Relaxed structures: MgIn2Po4

One point defect at a time was put into MgIn2Po4: Po-on-Mg antisite; In vacancy (site 2 of 2). The perfect cell has 35 atoms. In each cell the atoms and the lattice relaxed.

MgIn2Po4 (I-4), relaxed in r2SCAN (our DFT code):
{"group": "I-4", "cell": {"a": 6.484, "c": 12.933}, "sites": [["In", "2b", 0, 0, 0.5], ["In", "2d", 0, 0.5, 0.75], ["Mg", "2a", 0, 0, 0], ["Po", "8g", 0.2241, 0.7242, 0.1372]]}

MgIn2Po4 (I-4), relaxed in PBEsol (our DFT code):
{"group": "I-4", "cell": {"a": 6.367, "c": 12.811}, "sites": [["In", "2b", 0, 0, 0.5], ["In", "2d", 0, 0.5, 0.75], ["Mg", "2a", 0, 0, 0], ["Po", "8g", 0.2161, 0.2834, 0.3594]]}

MgIn2Po4 (I-4), relaxed in SG4 (VASP):
{"group": "I-4", "cell": {"a": 6.335, "c": 12.777}, "sites": [["In", "2b", 0, 0, 0.5], ["In", "2d", 0, 0.5, 0.75], ["Mg", "2a", 0, 0, 0], ["Po", "8g", 0.2141, 0.7145, 0.1413]]}

A neutral Po-on-Mg antisite in MgIn2Po4 (I-4), 35-atom cell, relaxed in r2SCAN (our DFT code):
{"group": "I-4", "cell": {"a": 14.483, "c": 13.126}, "sites": [["In", "2b", 0, 0, 0.5], ["In", "2d", 0, 0.5, 0.75], ["In", "8g", 0.0988, 0.2989, 0.9985], ["In", "8g", 0.1013, 0.7954, 0.2587], ["Mg", "8g", 0.1001, 0.3029, 0.5008], ["Po", "2a", 0, 0, 0], ["Po", "8g", 0.0357, 0.156, 0.6347], ["Po", "8g", 0.0442, 0.6284, 0.3668], ["Po", "8g", 0.0556, 0.6677, 0.8603], ["Po", "8g", 0.0718, 0.1545, 0.1557], ["Po", "8g", 0.2368, 0.7563, 0.6368]]}

A neutral Po-on-Mg antisite in MgIn2Po4 (I-4), 35-atom cell, relaxed in PBEsol (our DFT code):
{"group": "I-4", "cell": {"a": 14.193, "c": 12.985}, "sites": [["In", "2b", 0, 0, 0.5], ["In", "2d", 0, 0.5, 0.75], ["In", "8g", 0.1002, 0.2991, 0.9972], ["In", "8g", 0.1013, 0.7956, 0.2594], ["Mg", "8g", 0.0997, 0.3038, 0.501], ["Po", "2a", 0, 0, 0], ["Po", "8g", 0.0293, 0.158, 0.6381], ["Po", "8g", 0.043, 0.6221, 0.3631], ["Po", "8g", 0.0567, 0.6734, 0.8568], ["Po", "8g", 0.0769, 0.152, 0.1567], ["Po", "8g", 0.231, 0.7603, 0.6417]]}

A neutral Po-on-Mg antisite in MgIn2Po4 (I-4), 35-atom cell, relaxed in SG4 (VASP):
{"group": "I-4", "cell": {"a": 14.106, "c": 12.972}, "sites": [["In", "2b", 0, 0, 0.5], ["In", "2d", 0, 0.5, 0.75], ["In", "8g", 0.0998, 0.2986, 0.9976], ["In", "8g", 0.1022, 0.7958, 0.2601], ["Mg", "8g", 0.0991, 0.3043, 0.5007], ["Po", "2a", 0, 0, 0], ["Po", "8g", 0.0276, 0.159, 0.6385], ["Po", "8g", 0.043, 0.6206, 0.362], ["Po", "8g", 0.0574, 0.6746, 0.8562], ["Po", "8g", 0.0772, 0.1513, 0.1579], ["Po", "8g", 0.2297, 0.7609, 0.6417]]}

A neutral In vacancy (site 2 of 2) in MgIn2Po4 (I-4), 35-atom cell, relaxed in r2SCAN (our DFT code):
{"group": "I-4", "cell": {"a": 14.251, "c": 13.263}, "sites": [["In", "2b", 0, 0, 0.5], ["In", "8g", 0.098, 0.8092, 0.2455], ["In", "8g", 0.1001, 0.305, 0.0071], ["Mg", "2a", 0, 0, 0], ["Mg", "8g", 0.0992, 0.2989, 0.4941], ["Po", "8g", 0.0292, 0.1584, 0.6356], ["Po", "8g", 0.0374, 0.6081, 0.8749], ["Po", "8g", 0.0438, 0.6415, 0.3532], ["Po", "8g", 0.0729, 0.1418, 0.1348], ["Po", "8g", 0.2345, 0.7499, 0.6358]]}

A neutral In vacancy (site 2 of 2) in MgIn2Po4 (I-4), 35-atom cell, relaxed in PBEsol (our DFT code):
{"group": "I-4", "cell": {"a": 13.97, "c": 13.126}, "sites": [["In", "2b", 0, 0, 0.5], ["In", "8g", 0.0957, 0.8091, 0.245], ["In", "8g", 0.1009, 0.306, 0.0058], ["Mg", "2a", 0, 0, 0], ["Mg", "8g", 0.0991, 0.297, 0.4951], ["Po", "8g", 0.0235, 0.1591, 0.6404], ["Po", "8g", 0.0382, 0.6071, 0.8691], ["Po", "8g", 0.041, 0.6362, 0.3507], ["Po", "8g", 0.0801, 0.1406, 0.1364], ["Po", "8g", 0.23, 0.7517, 0.6406]]}

A neutral In vacancy (site 2 of 2) in MgIn2Po4 (I-4), 35-atom cell, relaxed in SG4 (VASP):
{"group": "I-4", "cell": {"a": 13.842, "c": 13.128}, "sites": [["In", "2b", 0, 0, 0.5], ["In", "8g", 0.092, 0.8101, 0.2447], ["In", "8g", 0.1008, 0.3059, 0.0052], ["Mg", "2a", 0, 0, 0], ["Mg", "8g", 0.1007, 0.2963, 0.4954], ["Po", "8g", 0.0221, 0.1596, 0.6413], ["Po", "8g", 0.0391, 0.6079, 0.8672], ["Po", "8g", 0.0395, 0.6349, 0.3509], ["Po", "8g", 0.0854, 0.1389, 0.1362], ["Po", "8g", 0.2304, 0.7512, 0.6432]]}
